Relaxed structures from a DFT study of W at the Σ7 (321)[-111] symmetric tilt grain boundary in bcc Mo

They can include metastable forms and reference structures, such as a clean host or a free molecule. Learned potentials proposed many of the starting structures, and made any amorphous part.

A slab (Mo149W), relaxed in r2SCAN with the first 20 atoms held:
150
Lattice="7.2764 6.8065 0 -6.3669 6.8065 0 0 0 37.22" pbc="T T F"
Mo 0.014 1.483 17.141
Mo -3.624 8.29 17.141
Mo -0.895 8.29 17.141
Mo 1.833 8.29 17.141
Mo 4.562 8.29 17.141
Mo -2.746 5.765 18.059
Mo -0.018 5.765 18.059
Mo 2.711 5.765 18.059
Mo 5.44 5.765 18.059
Mo 1.801 12.571 18.059
Mo -0.871 1.008 19.441
Mo -4.51 7.814 19.441
Mo -1.781 7.814 19.441
Mo 0.948 7.814 19.441
Mo 3.676 7.814 19.441
Mo -1.858 3.556 19.504
Mo 0.871 3.555 19.504
Mo 3.599 3.556 19.504
Mo -0.039 10.362 19.504
Mo 2.69 10.362 19.504
Mo -2.734 5.775 6.503
Mo -0.005 5.775 6.503
Mo 2.723 5.775 6.503
Mo 5.452 5.775 6.503
Mo 1.814 12.582 6.503
Mo -1.852 3.376 7.245
Mo 0.876 3.376 7.245
Mo 3.605 3.376 7.245
Mo -0.033 10.182 7.245
Mo 2.696 10.182 7.245
Mo -4.537 7.758 7.955
Mo -1.808 7.758 7.955
Mo 0.921 7.758 7.955
Mo 3.649 7.758 7.955
Mo 6.378 7.758 7.955
Mo -3.6 5.329 8.82
Mo -0.871 5.329 8.82
Mo 1.857 5.329 8.82
Mo 4.586 5.329 8.82
Mo 0.948 12.136 8.82
Mo -2.687 2.898 9.653
Mo 0.042 2.898 9.653
Mo 2.77 2.898 9.653
Mo -0.868 9.704 9.653
Mo 1.861 9.705 9.653
Mo -5.423 7.271 10.501
Mo -2.695 7.271 10.501
Mo 0.034 7.271 10.501
Mo 2.763 7.271 10.501
Mo 5.491 7.271 10.501
Mo -1.807 4.832 11.369
Mo 0.922 4.832 11.369
Mo 3.651 4.832 11.369
Mo 0.013 11.639 11.369
Mo 2.741 11.639 11.369
Mo -0.898 2.403 12.2
Mo 1.83 2.403 12.2
Mo -1.808 9.209 12.2
Mo 0.921 9.209 12.2
Mo 3.65 9.209 12.2
Mo -3.63 6.78 13.039
Mo -0.901 6.78 13.039
Mo 1.827 6.78 13.039
Mo 4.556 6.78 13.039
Mo 0.918 13.587 13.039
Mo -2.714 4.348 13.891
Mo 0.015 4.348 13.891
Mo 2.744 4.348 13.891
Mo -0.895 11.154 13.891
Mo 1.834 11.154 13.891
Mo 0.92 1.928 14.705
Mo -2.718 8.734 14.705
Mo 0.011 8.734 14.705
Mo 2.739 8.734 14.705
Mo 5.468 8.734 14.705
Mo -4.545 6.285 15.542
Mo -1.817 6.285 15.542
Mo 0.912 6.285 15.542
Mo 3.641 6.285 15.543
Mo 6.369 6.285 15.542
Mo -0.895 3.864 16.473
Mo 1.834 3.864 16.473
Mo -1.804 10.671 16.473
Mo 0.924 10.671 16.473
Mo 3.653 10.671 16.473
Mo -2.75 5.811 20.866
Mo -0.021 5.811 20.866
Mo 2.707 5.811 20.866
Mo 5.436 5.811 20.866
Mo 1.798 12.617 20.866
Mo 0.005 1.532 21.752
Mo -3.634 8.338 21.752
Mo -0.905 8.338 21.752
Mo 1.824 8.339 21.752
Mo 4.552 8.339 21.752
Mo -3.629 3.908 22.44
Mo -0.9 3.907 22.44
Mo 1.828 3.907 22.439
Mo -1.81 10.714 22.44
Mo 0.919 10.714 22.44
Mo -4.562 6.333 23.366
Mo -1.834 6.333 23.367
Mo 0.894 6.333 23.366
Mo 3.624 6.333 23.365
Mo 6.353 6.333 23.366
Mo -1.83 1.973 24.19
Mo 0.898 1.972 24.191
Mo -2.74 8.778 24.191
Mo -0.012 8.779 24.19
Mo 2.716 8.779 24.191
Mo -2.734 4.387 25.007
Mo -0.005 4.387 25.006
Mo 2.722 4.387 25.004
Mo -0.915 11.193 25.004
Mo 1.814 11.194 25.005
Mo -0.007 0.013 25.859
Mo -3.646 6.819 25.86
Mo -0.917 6.819 25.861
Mo 1.811 6.82 25.858
Mo 4.54 6.821 25.855
Mo -0.895 2.456 26.723
Mo 1.833 2.454 26.724
Mo -1.805 9.26 26.722
Mo 0.922 9.261 26.723
Mo 3.652 9.262 26.721
Mo -4.525 4.88 27.569
Mo -1.796 4.88 27.569
Mo 0.932 4.88 27.57
Mo 3.659 4.881 27.558
Mo 0.024 11.686 27.566
Mo -5.44 7.317 28.405
Mo -2.712 7.316 28.405
Mo 0.018 7.314 28.403
Mo 2.744 7.318 28.403
Mo 5.472 7.316 28.396
Mo -2.731 2.934 29.27
Mo -0.003 2.939 29.272
Mo 2.728 2.939 29.279
Mo -0.916 9.742 29.274
Mo 1.814 9.742 29.269
Mo -3.694 5.359 29.974
Mo -0.968 5.361 29.977
Mo 1.77 5.363 29.98
W 4.491 5.365 29.96
Mo 0.848 12.161 29.98
Mo 6.325 7.744 30.718
Mo -4.58 7.753 30.721
Mo -1.851 7.751 30.721
Mo 0.882 7.759 30.721
Mo 3.604 7.758 30.729
